Relaxed point defects in BiAsTe3 (Pnma)

Each is one defect in a periodic cell, named by the atoms that it adds and removes. Nearby atoms may have rearranged, and its site needn't be the most stable one. Unless it was free, the lattice is the bulk crystal's, which may come from another functional.

One Te vacancy (As12Bi12Te35, charge +2), relaxed in r2SCAN+rVV10:
59
Lattice="11.8616 0 0 0 12.5866 0 0 0 13.2668" pbc="T T T"
Bi 1.737 0.981 0.066
Bi 1.982 5.171 0.298
Bi 1.98 9.416 0.26
Te 7.598 1.063 0.833
Te 7.443 5.287 0.825
Te 7.419 9.458 0.827
As 5.559 3.471 1.52
As 5.503 11.216 1.525
As 5.258 7.333 1.61
Te 0.607 2.992 1.85
Te 0.544 7.288 1.847
Te 0.549 11.526 1.811
Te 3.859 5.276 2.711
Te 3.831 9.382 2.696
Te 9.815 1.024 3.909
Te 9.832 5.217 3.887
Te 9.819 9.423 3.901
Te 6.341 3.073 4.778
Te 6.364 7.293 4.806
Te 6.352 11.487 4.798
As 11.314 3.11 5.029
As 11.312 7.318 5.027
As 11.311 11.526 5.031
Te 1.688 1.044 5.794
Te 1.657 5.253 5.85
Te 1.671 9.435 5.84
Bi 7.889 1.006 6.292
Bi 7.889 5.19 6.272
Bi 7.907 9.4 6.294
Bi 3.984 3.181 7.009
Bi 3.944 7.383 7.01
Bi 3.982 11.584 7.014
Te 10.228 3.144 7.437
Te 10.224 7.328 7.447
Te 10.222 11.53 7.44
As 0.601 1.071 8.208
As 0.557 9.453 8.249
As 0.546 5.26 8.254
Te 5.51 1.104 8.514
Te 5.52 5.288 8.503
Te 5.504 9.494 8.512
Te 2.048 3.15 9.392
Te 2.038 7.359 9.39
Te 2.041 11.564 9.394
Te 8.034 3.172 10.623
Te 7.998 7.359 10.646
Te 7.985 11.528 10.586
Te 11.232 1.131 11.409
Te 11.393 5.276 11.447
Te 11.41 9.548 11.414
As 6.416 5.299 11.562
As 6.399 9.446 11.55
As 6.459 1.082 11.681
Te 4.254 7.334 12.403
Te 4.329 11.507 12.449
Te 4.354 3.169 12.461
Bi 10.116 7.409 12.924
Bi 9.79 11.582 13.007
Bi 9.797 3.191 13.057

One Te vacancy (As12Bi12Te35, charge -2), relaxed in r2SCAN+rVV10:
59
Lattice="11.8616 0 0 0 12.5866 0 0 0 13.2668" pbc="T T T"
Bi 1.871 5.153 0.336
Bi 1.844 9.386 0.317
Te 7.656 1.065 0.806
Te 7.586 5.205 0.758
Te 7.663 9.464 0.8
Bi 2.904 0.951 1.129
As 5.085 3.078 1.59
As 5.434 7.316 1.558
As 5.009 11.509 1.709
Te 0.37 7.241 1.831
Te 0.527 3.005 1.885
Te 0.529 11.496 1.878
Te 3.867 5.237 2.674
Te 3.813 9.338 2.722
Te 9.789 1.039 3.887
Te 9.767 5.214 3.897
Te 9.763 9.438 3.924
Te 6.336 3.064 4.745
Te 6.394 7.285 4.801
Te 6.352 11.503 4.781
As 11.36 3.132 4.889
As 11.314 11.509 4.948
As 11.275 7.298 4.992
Te 1.618 1.057 5.761
Te 1.595 5.26 5.789
Te 1.6 9.452 5.821
Bi 7.868 1.012 6.286
Bi 7.873 5.167 6.295
Bi 7.88 9.407 6.331
Bi 3.925 3.197 6.923
Bi 3.92 11.594 6.942
Bi 3.925 7.405 6.961
Te 10.255 3.149 7.387
Te 10.168 7.328 7.423
Te 10.222 11.545 7.409
As 0.467 1.089 8.246
As 0.497 5.24 8.241
As 0.526 9.492 8.273
Te 5.434 1.119 8.459
Te 5.437 5.3 8.462
Te 5.424 9.518 8.476
Te 2.014 3.175 9.31
Te 2.037 7.363 9.331
Te 2.017 11.566 9.338
Te 8.024 3.169 10.547
Te 8.024 7.5 10.469
Te 8.071 11.594 10.568
Te 11.573 1.118 11.428
Te 11.394 5.31 11.375
Te 11.406 9.497 11.433
As 6.594 1.073 11.676
As 6.415 5.196 11.662
As 6.582 9.467 11.656
Te 4.357 3.271 12.355
Te 4.322 7.361 12.436
Te 4.229 11.517 12.471
Bi 9.959 3.132 12.887
Bi 9.76 7.355 12.942
Bi 10.022 11.666 12.953

One Te vacancy (As12Bi12Te35, charge -1, atomic moments summing to 0.5 μB), relaxed in r2SCAN+rVV10:
59
Lattice="11.8616 0 0 0 12.5866 0 0 0 13.2668" pbc="T T T"
Bi 1.893 5.156 0.332
Bi 1.894 9.355 0.298
Te 7.596 1.056 0.814
Te 7.538 5.182 0.809
Te 7.646 9.45 0.834
Bi 2.772 0.885 0.975
As 5.267 3.258 1.563
As 5.402 7.366 1.574
As 5.05 11.553 1.608
Te 0.551 3.009 1.882
Te 0.414 7.256 1.859
Te 0.612 11.506 1.885
Te 3.872 5.28 2.682
Te 3.826 9.391 2.687
Te 9.797 1.04 3.869
Te 9.772 5.218 3.882
Te 9.784 9.446 3.898
Te 6.322 3.078 4.733
Te 6.337 11.512 4.743
Te 6.378 7.287 4.787
As 11.349 3.14 4.888
As 11.267 7.321 5.001
As 11.314 11.525 4.981
Te 1.622 1.053 5.765
Te 1.6 5.262 5.795
Te 1.597 9.443 5.818
Bi 7.866 1.017 6.245
Bi 7.873 5.173 6.277
Bi 7.857 9.419 6.287
Bi 3.93 3.194 6.93
Bi 3.937 11.589 6.936
Bi 3.936 7.399 6.972
Te 10.246 3.149 7.376
Te 10.149 7.334 7.422
Te 10.199 11.554 7.408
As 0.477 1.083 8.221
As 0.495 5.234 8.227
As 0.526 9.473 8.259
Te 5.449 1.108 8.446
Te 5.447 5.296 8.465
Te 5.455 9.517 8.47
Te 2.013 3.171 9.311
Te 2.028 7.364 9.336
Te 2.01 11.557 9.323
Te 8.019 3.159 10.572
Te 8 7.393 10.573
Te 8.087 11.559 10.628
Te 11.379 5.308 11.414
Te 11.552 1.105 11.458
Te 11.366 9.484 11.468
As 6.552 1.067 11.676
As 6.451 5.208 11.653
As 6.577 9.437 11.688
Te 4.301 3.218 12.389
Te 4.293 7.348 12.441
Te 4.194 11.479 12.402
Bi 9.971 3.125 12.925
Bi 9.821 7.366 13.025
Bi 10.017 11.672 12.997

One Bi vacancy (As12Bi11Te36, charge -3), relaxed in r2SCAN+rVV10:
59
Lattice="11.8616 0 0 0 12.5866 0 0 0 13.2668" pbc="T T T"
Bi 1.934 5.118 0.487
Bi 1.894 9.451 0.482
Te 7.623 1.062 0.834
Te 7.561 5.247 0.805
Te 7.536 9.478 0.798
As 5.41 7.348 1.599
As 5.323 3.03 1.67
As 5.304 11.651 1.67
Te 0.486 2.924 1.855
Te 0.428 7.262 1.884
Te 0.476 11.595 1.903
Te 3.697 1.053 2.541
Te 3.926 5.194 2.793
Te 3.908 9.489 2.782
Te 9.778 1.03 3.878
Te 9.771 5.241 3.908
Te 9.768 9.403 3.912
Te 6.419 3.073 4.82
As 11.38 3.142 4.756
Te 6.43 7.283 4.828
Te 6.429 11.498 4.818
As 11.353 11.474 4.791
As 11.325 7.312 5.02
Te 1.635 1.055 5.749
Te 1.612 5.253 5.791
Te 1.61 9.446 5.792
Bi 7.969 1.005 6.347
Bi 7.936 5.169 6.347
Bi 7.94 9.408 6.347
Bi 3.933 3.189 6.921
Bi 3.953 11.604 6.92
Bi 3.952 7.397 6.957
Te 10.284 3.14 7.348
Te 10.267 11.525 7.379
Te 10.218 7.328 7.454
As 0.454 1.061 8.172
As 0.505 5.223 8.232
As 0.519 9.494 8.231
Te 5.45 1.115 8.456
Te 5.428 5.295 8.466
Te 5.442 9.519 8.468
Te 2.024 3.139 9.294
Te 2.033 7.356 9.311
Te 2.027 11.564 9.296
Te 7.955 7.369 10.499
Te 8.011 3.204 10.588
Te 8.016 11.564 10.599
Te 11.49 1.119 11.428
Te 11.484 5.315 11.48
Te 11.453 9.517 11.466
As 6.546 1.08 11.683
As 6.372 5.132 11.696
As 6.359 9.623 11.69
Te 4.36 3.136 12.476
Te 4.228 7.362 12.513
Te 4.346 11.59 12.476
Bi 9.728 7.396 12.848
Bi 10.042 3.161 12.979
Bi 10.052 11.646 12.983

One Bi vacancy (As12Bi11Te36, charge -2, atomic moments summing to 0.6 μB), relaxed in r2SCAN+rVV10:
59
Lattice="11.8616 0 0 0 12.5866 0 0 0 13.2668" pbc="T T T"
Bi 1.946 5.145 0.466
Bi 1.917 9.455 0.454
Te 7.618 1.054 0.843
Te 7.522 5.218 0.82
Te 7.516 9.481 0.811
As 5.403 7.351 1.608
As 5.256 3.047 1.663
As 5.253 11.647 1.656
Te 0.572 2.91 1.886
Te 0.45 7.285 1.894
Te 0.554 11.621 1.908
Te 3.515 1.045 2.454
Te 3.91 5.199 2.796
Te 3.899 9.482 2.772
Te 9.776 1.029 3.871
Te 9.781 5.222 3.882
Te 9.786 9.426 3.894
Te 6.41 3.064 4.795
As 11.371 3.135 4.776
Te 6.433 7.288 4.818
Te 6.416 11.511 4.804
As 11.352 11.493 4.829
As 11.321 7.322 5.018
Te 1.659 1.052 5.742
Te 1.605 5.259 5.802
Te 1.604 9.443 5.794
Bi 7.952 1.012 6.34
Bi 7.935 5.178 6.329
Bi 7.936 9.416 6.34
Bi 3.952 3.195 6.908
Bi 3.967 11.599 6.922
Bi 3.958 7.398 6.954
Te 10.278 3.139 7.351
Te 10.192 7.331 7.445
Te 10.264 11.531 7.385
As 0.475 1.065 8.15
As 0.517 5.218 8.244
As 0.529 9.484 8.236
Te 5.451 1.118 8.457
Te 5.447 5.293 8.456
Te 5.453 9.519 8.466
Te 2.033 3.141 9.294
Te 2.045 7.351 9.317
Te 2.022 11.558 9.301
Te 7.966 7.362 10.523
Te 8.044 3.209 10.642
Te 8.033 11.565 10.63
Te 11.495 1.108 11.432
Te 11.478 5.3 11.495
Te 11.449 9.497 11.478
As 6.546 1.081 11.694
As 6.377 5.148 11.694
As 6.368 9.608 11.691
Te 4.344 3.144 12.467
Te 4.23 7.363 12.512
Te 4.342 11.585 12.459
Bi 9.745 7.38 12.871
Bi 10.059 3.13 12.995
Bi 10.058 11.643 12.982

One As vacancy (As11Bi12Te36, charge -3), loosely relaxed in r2SCAN+rVV10:
59
Lattice="11.8616 0 0 0 12.5866 0 0 0 13.2668" pbc="T T T"
Bi 1.988 0.991 0.241
Bi 2.013 5.183 0.246
Bi 2.003 9.388 0.255
Te 7.585 1.041 0.823
Te 7.568 5.223 0.789
Te 7.56 9.446 0.781
As 5.407 3.088 1.622
As 5.416 7.322 1.61
As 5.415 11.556 1.598
Te 0.506 3.055 1.795
Te 0.515 7.263 1.793
Te 0.505 11.474 1.793
Te 3.882 1.013 2.653
Te 3.874 5.199 2.664
Te 3.878 9.43 2.657
Te 9.823 5.231 3.846
Te 9.832 9.441 3.85
Te 9.818 1.036 4.006
Te 6.364 7.289 4.723
Te 6.279 3.068 4.81
Te 6.275 11.529 4.808
As 11.193 7.322 4.979
As 11.397 3.011 5.195
As 11.372 11.619 5.166
Te 1.586 1.072 5.74
Te 1.659 5.243 5.877
Te 1.661 9.47 5.88
Bi 7.925 9.466 6.242
Bi 7.816 1.006 6.335
Bi 7.944 5.137 6.251
Bi 4.077 7.392 6.894
Bi 3.777 3.141 7.087
Bi 3.747 11.643 7.102
Te 10.08 7.33 7.375
Te 10.135 3.101 7.503
Te 10.113 11.555 7.482
As 0.633 5.304 8.343
As 0.615 9.446 8.333
Te 5.549 5.293 8.404
Te 5.531 9.509 8.422
Te 5.422 1.098 8.58
Te 2.096 7.377 9.362
Te 2.066 3.373 9.511
Te 2.009 11.413 9.493
Te 7.994 3.148 10.553
Te 8.015 7.343 10.554
Te 7.994 11.547 10.555
Te 11.416 1.119 11.314
Te 11.362 5.334 11.429
Te 11.354 9.474 11.423
As 6.488 1.065 11.644
As 6.491 5.252 11.613
As 6.472 9.461 11.609
Te 4.335 3.134 12.434
Te 4.317 7.332 12.43
Te 4.335 11.522 12.416
Bi 9.955 3.16 12.921
Bi 9.941 11.622 12.91
Bi 9.833 7.386 12.995

One interstitial Te atom (As12Bi12Te37, charge -2), relaxed in r2SCAN+rVV10:
61
Lattice="11.8616 0 0 0 12.5866 0 0 0 13.2668" pbc="T T T"
Bi 2.077 0.29 0.056
Bi 2.183 5.055 0.124
Te 7.749 9.325 0.746
Te 7.836 1.044 0.765
Te 7.765 5.162 0.791
As 5.497 7.294 1.518
As 5.454 3.002 1.572
As 5.64 11.412 1.56
Te 0.702 3.023 1.745
Te 0.117 9.491 1.921
Te 0.403 6.483 1.965
Te 0.026 12.479 2.092
Te 3.939 9.444 2.421
Te 3.955 0.838 2.536
Te 4.008 5.156 2.608
Te 9.608 5.306 4.067
Te 9.533 1.144 4.153
Te 9.529 9.533 4.163
Te 6.351 7.366 4.93
Te 6.336 3.123 4.95
As 11.219 3.222 4.962
Te 6.352 11.554 4.996
As 11.18 7.443 5.089
As 11.149 11.634 5.114
Te 1.568 1.115 5.839
Te 1.59 5.33 5.811
Te 1.556 9.533 5.818
Bi 7.786 5.271 6.501
Bi 7.781 1.09 6.617
Bi 7.743 9.464 6.61
Bi 3.857 3.273 6.998
Bi 3.825 7.477 6.97
Bi 3.83 11.666 7.023
Te 10.236 3.236 7.45
Te 10.164 7.4 7.522
Te 10.136 11.601 7.578
As 0.481 1.157 8.302
As 0.511 5.325 8.279
As 0.5 9.524 8.352
Te 5.27 5.388 8.589
Te 5.249 9.56 8.646
Te 5.242 1.186 8.657
Te 1.983 3.233 9.397
Te 2.002 7.432 9.384
Te 1.988 11.61 9.428
Te 8.257 3.178 10.464
Te 8.221 7.196 10.528
Te 8.177 11.476 10.494
Te 11.38 9.429 11.265
Te 11.49 0.988 11.373
Te 11.598 5.25 11.382
As 6.745 1.06 11.595
As 6.624 5.19 11.648
As 6.706 9.322 11.563
Te 4.574 7.258 12.349
Te 4.857 11.525 12.313
Te 4.54 3.021 12.39
Bi 10.149 3.13 12.946
Bi 10.094 7.237 13.026
Bi 2.032 9.674 13.039
Bi 9.94 11.522 12.988

One interstitial Te atom (As12Bi12Te37, charge -1, atomic moments summing to 0.6 μB), relaxed in r2SCAN+rVV10:
61
Lattice="11.8616 0 0 0 12.5866 0 0 0 13.2668" pbc="T T T"
Bi 2.148 5.076 0.025
Bi 2.107 0.635 0.132
Te 7.839 1.055 0.769
Te 7.696 5.197 0.786
Te 7.747 9.351 0.781
As 5.482 7.284 1.538
Te 0.797 2.914 1.606
As 5.483 3.068 1.564
As 5.636 11.444 1.602
Te 0.242 6.199 1.962
Te 0.21 9.201 1.978
Te 0.148 12.145 2.071
Te 3.96 9.467 2.478
Te 3.988 0.891 2.58
Te 3.955 5.161 2.564
Te 9.601 1.144 4.097
Te 9.575 5.32 4.101
Te 9.547 9.524 4.149
Te 6.332 3.154 4.929
Te 6.35 7.363 4.925
As 11.224 3.23 5.003
Te 6.345 11.543 4.973
As 11.164 7.444 5.099
As 11.185 11.647 5.117
Te 1.553 1.109 5.839
Te 1.621 5.334 5.804
Te 1.57 9.548 5.834
Bi 7.794 1.092 6.539
Bi 7.762 5.279 6.522
Bi 7.764 9.472 6.589
Bi 3.865 3.274 6.997
Bi 3.843 7.481 6.961
Bi 3.862 11.665 7.043
Te 10.227 3.24 7.45
Te 10.173 7.408 7.535
Te 10.139 11.609 7.565
As 0.488 1.152 8.309
As 0.538 5.341 8.271
As 0.51 9.534 8.333
Te 5.308 1.192 8.634
Te 5.249 5.39 8.599
Te 5.269 9.559 8.645
Te 1.99 3.227 9.398
Te 2.012 7.439 9.377
Te 1.997 11.632 9.436
Te 8.196 3.19 10.488
Te 8.172 7.247 10.535
Te 8.151 11.468 10.487
Te 11.534 5.284 11.322
Te 11.447 9.435 11.314
Te 11.471 1.029 11.38
As 6.698 1.05 11.62
As 6.631 5.233 11.618
As 6.668 9.396 11.616
Te 4.506 3.006 12.386
Te 4.497 7.312 12.362
Te 4.775 11.536 12.37
Bi 10.089 3.171 12.912
Bi 9.944 11.531 12.947
Bi 10.068 7.29 13.008
Bi 2.147 9.538 13.097

One interstitial Bi atom (As12Bi13Te36, charge +5), loosely relaxed in r2SCAN+rVV10:
61
Lattice="11.8616 0 0 0 12.5866 0 0 0 13.2668" pbc="T T T"
Bi 2.518 4.916 0.215
Bi 1.927 0.93 0.273
Te 7.509 9.549 0.699
Te 7.654 0.992 0.849
Te 7.66 5.258 0.756
Te 0.313 6.91 0.907
As 5.507 7.355 1.529
As 5.378 11.58 1.566
As 5.534 2.999 1.683
Te 0.542 11.339 1.688
Te 0.657 3.043 1.853
Te 3.839 9.376 2.499
Te 3.902 1.023 2.657
Te 4.009 5.237 2.71
Bi 0.401 8.47 3.645
Te 9.691 9.855 3.782
Te 9.773 1.165 3.893
Te 9.748 5.173 3.977
Te 6.422 11.506 4.727
Te 6.306 3.108 4.797
Te 6.364 7.324 4.818
As 11.311 11.823 5.023
As 11.29 3.084 5.079
As 11.176 6.745 5.511
Te 1.583 1.181 5.845
Te 1.745 9.724 5.922
Te 1.438 5.277 6.072
Bi 7.879 1.065 6.291
Bi 7.888 9.408 6.317
Bi 7.732 5.221 6.396
Bi 4.105 11.755 6.901
Bi 4.03 3.192 7.015
Bi 3.906 7.483 6.975
Te 10.254 11.645 7.446
Te 10.19 3.126 7.483
Te 9.839 7.274 7.901
As 0.489 1.16 8.272
As 0.428 9.626 8.418
Te 5.468 9.601 8.401
Te 5.52 1.197 8.54
Te 5.397 5.352 8.518
As 0.585 5.287 8.62
Te 2.058 11.595 9.308
Te 2.096 3.206 9.436
Te 2.066 7.461 9.438
Te 7.785 7.381 10.211
Te 8.082 11.559 10.443
Te 8.226 3.14 10.571
Te 11.371 9.533 11.247
Te 11.437 1.173 11.412
As 6.419 9.685 11.529
As 6.766 1.061 11.619
As 6.535 4.996 11.623
Te 11.508 5.476 11.727
Te 4.389 11.587 12.33
Te 4.604 2.977 12.422
Te 4.411 7.272 12.362
Bi 9.403 7.586 12.643
Bi 10.011 11.59 12.855
Bi 10.051 3.195 13.134
Bi 2.164 9.342 13.198

One interstitial Bi atom (As12Bi13Te36, charge +3), relaxed in r2SCAN+rVV10:
61
Lattice="11.8616 0 0 0 12.5866 0 0 0 13.2668" pbc="T T T"
Bi 1.901 1.05 0.288
Bi 1.948 5.224 0.319
Bi 1.889 9.4 0.315
Te 7.575 9.29 0.618
Te 7.595 1.246 0.67
Te 7.548 5.266 0.779
As 5.172 11.546 1.549
As 5.36 3.189 1.584
As 5.365 7.322 1.581
Te 0.438 3.113 1.831
Te 0.419 7.286 1.826
Te 0.384 11.508 1.769
Te 3.841 1.037 2.683
Te 3.872 5.256 2.706
Te 3.854 9.458 2.694
Bi 8.18 11.518 2.727
Te 9.946 1.048 4.022
Te 9.894 5.202 3.963
Te 9.974 9.391 3.974
Te 6.503 3.016 4.796
Te 6.514 7.293 4.79
Te 6.378 11.423 5.052
As 11.526 11.51 5.084
As 11.479 3.306 5.167
As 11.482 7.102 5.176
Te 1.664 1.073 5.843
Te 1.587 5.219 5.84
Te 1.681 9.405 5.837
Bi 7.905 5.165 6.299
Bi 8.058 1.021 6.435
Bi 8.127 9.293 6.392
Bi 4.117 3.148 6.923
Bi 4.12 7.412 6.928
Bi 3.767 11.586 7.105
Te 10.3 3.157 7.54
Te 10.296 7.244 7.536
Te 10.347 11.507 7.475
As 0.536 1.132 8.268
As 0.562 9.379 8.269
As 0.681 5.262 8.419
Te 5.551 9.503 8.427
Te 5.486 1.094 8.488
Te 5.516 5.285 8.45
Te 2.165 3.161 9.329
Te 2.175 7.335 9.347
Te 2.005 11.502 9.442
Te 7.915 11.575 10.407
Te 7.968 3.201 10.484
Te 7.958 7.348 10.47
Te 11.407 1.183 11.332
Te 11.478 5.315 11.333
Te 11.408 9.472 11.334
As 6.425 1.122 11.523
As 6.399 9.455 11.471
As 6.443 5.282 11.62
Te 4.296 3.172 12.436
Te 4.291 7.357 12.433
Te 4.245 11.556 12.374
Bi 9.897 11.607 12.688
Bi 9.895 7.351 12.846
Bi 9.902 3.259 12.865

One interstitial As atom (As13Bi12Te36, charge +5), relaxed in r2SCAN+rVV10:
61
Lattice="11.8616 0 0 0 12.5866 0 0 0 13.2668" pbc="T T T"
Bi 1.943 0.961 0.16
Bi 1.828 5.159 0.248
Bi 1.759 9.328 0.276
As 5.345 9.646 0.351
Te 7.542 5.142 0.827
Te 7.464 1.072 0.876
As 5.294 3.148 1.561
Te 8.161 9.466 1.678
Te 0.495 3.026 1.788
Te 0.371 7.198 1.834
Te 0.494 11.488 1.798
As 5.434 6.886 1.868
As 5.715 11.99 2.079
Te 3.903 9.259 2.564
Te 3.784 1.118 2.675
Te 3.715 5.068 2.722
Te 10.084 9.431 3.738
Te 9.817 1.114 3.874
Te 9.754 5.234 3.94
Te 6.336 11.526 4.696
Te 6.39 3.151 4.772
Te 6.329 7.304 4.829
As 11.178 3.19 5.038
As 11.443 7.07 5.057
As 11.467 11.855 5.065
Te 1.572 1.159 5.825
Te 1.665 9.443 5.81
Te 1.57 5.265 5.886
Bi 8.204 9.37 6.042
Bi 7.879 1.06 6.277
Bi 7.819 5.225 6.351
Bi 4.101 3.233 7.031
Bi 3.884 7.396 7.022
Bi 3.688 11.695 6.965
Te 10.241 7.357 7.412
Te 10.242 11.595 7.391
Te 10.123 3.151 7.459
As 0.469 9.437 8.182
As 0.464 1.165 8.311
Te 5.642 9.596 8.261
As 0.557 5.256 8.364
Te 5.476 1.088 8.458
Te 5.479 5.335 8.544
Te 2.042 3.174 9.35
Te 1.998 7.366 9.426
Te 1.952 11.629 9.367
Te 8.065 7.289 10.501
Te 8.019 11.543 10.537
Te 7.932 3.023 10.586
As 6.431 9.432 10.82
Te 11.354 1.009 11.344
Te 11.267 5.324 11.381
Te 11.289 9.477 11.453
As 6.368 1.029 11.649
As 6.514 5.212 11.634
Te 4.084 11.407 12.189
Te 4.262 3.152 12.383
Te 4.433 7.289 12.582
Bi 9.993 3.153 12.861
Bi 9.813 7.406 13.071
Bi 9.881 11.51 13.074

One interstitial As atom (As13Bi12Te36, charge +3), relaxed in r2SCAN+rVV10:
61
Lattice="11.8616 0 0 0 12.5866 0 0 0 13.2668" pbc="T T T"
Bi 1.912 1.041 0.305
Bi 1.948 5.212 0.348
Bi 1.897 9.384 0.315
Te 7.577 9.394 0.715
Te 7.562 1.122 0.751
Te 7.567 5.255 0.778
As 5.225 11.526 1.542
As 5.352 3.154 1.584
As 5.356 7.331 1.588
Te 0.414 3.104 1.842
Te 0.391 7.277 1.834
Te 0.422 11.494 1.814
Te 3.845 1.036 2.691
Te 3.879 5.253 2.725
Te 3.835 9.426 2.69
As 8.373 11.518 2.986
Te 9.876 0.975 3.941
Te 9.824 5.216 3.95
Te 9.909 9.473 3.906
Te 6.46 3.046 4.778
Te 6.469 7.303 4.77
Te 6.485 11.444 4.842
As 11.511 11.525 5.084
As 11.413 3.333 5.172
As 11.411 7.094 5.181
Te 1.582 1.089 5.824
Te 1.473 5.22 5.823
Te 1.607 9.404 5.811
Bi 7.858 5.186 6.298
Bi 8.008 1.055 6.397
Bi 8.076 9.301 6.355
Bi 4.083 3.162 6.908
Bi 4.096 7.435 6.911
Bi 3.771 11.588 6.996
Te 10.21 3.156 7.531
Te 10.22 7.269 7.535
Te 10.298 11.52 7.466
As 0.472 1.108 8.266
As 0.496 9.41 8.251
Te 5.462 1.084 8.428
Te 5.464 5.299 8.446
Te 5.533 9.535 8.37
As 0.606 5.269 8.474
Te 2.111 3.163 9.309
Te 2.119 7.348 9.322
Te 2.018 11.524 9.337
Te 7.944 3.162 10.504
Te 7.932 7.365 10.491
Te 7.939 11.568 10.482
Te 11.397 1.127 11.372
Te 11.437 5.307 11.376
Te 11.394 9.513 11.364
As 6.454 1.08 11.602
As 6.438 5.268 11.643
As 6.44 9.458 11.577
Te 4.274 3.164 12.444
Te 4.281 7.344 12.441
Te 4.209 11.544 12.396
Bi 9.879 11.592 12.836
Bi 9.868 3.206 12.888
Bi 9.863 7.381 12.87

One interstitial As atom (As13Bi12Te36, charge +4, atomic moments summing to 0.6 μB), loosely relaxed in r2SCAN+rVV10:
61
Lattice="11.8616 0 0 0 12.5866 0 0 0 13.2668" pbc="T T T"
Bi 1.939 0.959 0.168
Bi 1.829 5.15 0.243
Bi 1.787 9.323 0.257
As 5.391 9.718 0.326
Te 7.49 1.082 0.824
Te 7.551 5.157 0.815
As 5.299 3.126 1.573
Te 8.076 9.506 1.615
Te 0.472 3.011 1.797
As 5.385 6.896 1.797
Te 0.394 7.199 1.837
Te 0.498 11.474 1.796
As 5.81 11.972 2.082
Te 3.938 9.287 2.546
Te 3.809 1.076 2.659
Te 3.71 5.057 2.711
Te 10.079 9.425 3.761
Te 9.8 1.095 3.911
Te 9.761 5.233 3.944
Te 6.385 3.121 4.794
Te 6.342 7.286 4.815
Te 6.32 11.509 4.804
As 11.199 3.18 5.042
As 11.41 7.133 5.055
As 11.444 11.791 5.059
Te 1.588 1.135 5.839
Te 1.67 9.45 5.812
Te 1.625 5.266 5.866
Bi 8.163 9.372 6.065
Bi 7.878 1.048 6.333
Bi 7.814 5.216 6.354
Bi 4.052 3.237 7.025
Bi 3.891 7.384 6.988
Bi 3.708 11.698 7.003
Te 10.238 7.36 7.422
Te 10.251 11.58 7.409
Te 10.161 3.163 7.47
As 0.485 9.432 8.193
As 0.465 1.161 8.308
As 0.573 5.266 8.324
Te 5.651 9.579 8.276
Te 5.453 1.108 8.491
Te 5.463 5.338 8.54
Te 2.038 3.182 9.366
Te 2.025 7.365 9.412
Te 1.946 11.62 9.396
Te 8.046 7.301 10.535
Te 8.013 11.527 10.54
Te 7.944 3.047 10.558
As 6.403 9.437 10.851
Te 11.351 1.02 11.347
Te 11.276 5.353 11.38
Te 11.291 9.478 11.452
As 6.379 1.057 11.613
As 6.49 5.209 11.639
Te 4.064 11.435 12.133
Te 4.277 3.137 12.392
Te 4.363 7.241 12.552
Bi 9.99 3.177 12.851
Bi 9.801 7.417 13.08
Bi 9.867 11.515 13.067

Te in place of one As atom (As11Bi12Te37, charge +1), relaxed in r2SCAN+rVV10:
60
Lattice="11.8616 0 0 0 12.5866 0 0 0 13.2668" pbc="T T T"
Bi 1.954 5.187 0.322
Bi 1.953 9.392 0.319
Bi 1.983 0.992 0.367
Te 7.565 1.057 0.811
Te 7.556 5.252 0.816
Te 7.565 9.448 0.813
As 5.386 3.143 1.618
As 5.343 7.322 1.605
As 5.389 11.499 1.618
Te 0.452 3.082 1.857
Te 0.47 7.273 1.85
Te 0.448 11.456 1.855
Te 3.889 1.03 2.734
Te 3.865 5.227 2.712
Te 3.867 9.423 2.706
Te 9.796 1.025 3.921
Te 9.802 5.227 3.906
Te 9.788 9.408 3.912
Te 6.399 3.075 4.787
Te 6.364 7.286 4.766
Te 6.402 11.481 4.792
As 11.301 3.156 4.974
As 11.325 7.317 5.016
As 11.291 11.478 4.972
Te 1.713 1.05 5.712
Te 1.624 5.257 5.813
Te 1.63 9.427 5.811
Bi 7.904 0.998 6.321
Bi 7.857 5.212 6.286
Bi 7.855 9.366 6.301
Bi 3.99 3.201 6.931
Bi 3.989 11.556 6.934
Bi 3.948 7.379 6.951
Te 10.207 3.194 7.423
Te 10.232 7.335 7.447
Te 10.208 11.48 7.426
As 0.542 5.302 8.245
As 0.539 9.406 8.236
Te 0.49 1.065 8.281
Te 5.449 1.1 8.465
Te 5.481 5.305 8.47
Te 5.474 9.475 8.477
Te 2.063 7.357 9.348
Te 2.142 3.294 9.387
Te 2.139 11.421 9.379
Te 7.976 3.165 10.559
Te 7.979 7.359 10.563
Te 7.979 11.561 10.559
Te 11.384 5.318 11.429
Te 11.384 9.513 11.428
Te 11.414 1.125 11.464
As 6.47 1.07 11.657
As 6.475 5.271 11.655
As 6.48 9.455 11.655
Te 4.275 7.342 12.446
Te 4.286 3.139 12.472
Te 4.291 11.534 12.47
Bi 9.858 3.21 12.956
Bi 9.899 7.396 12.951
Bi 9.863 11.585 12.954
